Relaxed point defects in In2AlSb3 (I-4m2)

Each is one defect in a periodic cell, named by the atoms that it adds and removes. Nearby atoms may have rearranged, and its site needn't be the most stable one. Unless it was free, the lattice is the bulk crystal's, which may come from another functional.

One In vacancy (Al10In19Sb30), relaxed in r2SCAN+rVV10:
59
Lattice="6.7782 2.2594 9.607 6.7782 -6.7782 -9.607 -2.2594 20.3346 9.607" pbc="T T T"
Sb 6.785 -0.127 -4.783
In 6.765 -2.505 -3.211
In 6.814 2.2 -3.143
Sb 9.01 -2.292 -1.483
Sb 4.534 2.247 -1.477
Sb 4.56 6.771 -1.469
Al 4.533 -0.019 -0.018
Al 9.055 -0.018 -0.007
Al 4.517 4.509 0.013
Al 4.512 9.047 -0.004
Sb 2.268 -0.002 1.443
Sb 6.79 -0.006 1.464
Sb 11.312 -0.046 1.491
Sb 2.241 4.498 1.485
Sb 6.784 4.546 1.469
Sb 2.256 9.088 1.474
Sb 6.774 9.059 1.466
In 6.766 2.273 3.14
In 2.246 6.799 3.129
In 2.122 2.233 3.204
In 11.306 2.24 3.152
In 6.763 6.812 3.16
In 2.373 11.329 3.219
In 6.686 11.33 3.191
In 2.383 15.756 3.203
Sb 9.031 2.242 4.806
Sb 4.475 2.291 4.78
Sb 9.048 6.798 4.809
Sb 4.501 6.914 4.821
Sb 0.039 11.269 4.816
Sb 9.016 11.354 4.795
Sb 4.544 11.751 4.992
Sb 4.523 15.296 5.01
In 4.495 4.584 6.441
In 4.533 9.277 6.439
In 9.032 4.522 6.462
In 9.056 9.084 6.462
In 8.881 13.605 6.514
In -0.023 18.029 6.455
In 0.155 13.516 6.551
Sb 2.579 13.557 8.006
Sb 6.441 13.566 7.96
Sb 6.762 4.53 8.128
Sb 2.262 18.033 8.123
Sb 2.291 9.058 8.163
Sb 6.79 9.09 8.153
Al 6.746 15.738 9.549
Al 6.772 6.797 9.597
Al 2.272 11.386 9.579
Al 6.759 11.41 9.567
Al 2.266 15.75 9.576
Al 11.283 15.808 9.598
Sb 4.523 11.286 11.083
Sb 4.516 15.822 11.076
Sb 9.012 15.785 11.05
In 4.543 13.558 12.757
In 4.535 18.073 12.776
Sb 6.822 18.01 14.413
Sb 4.46 20.334 17.714
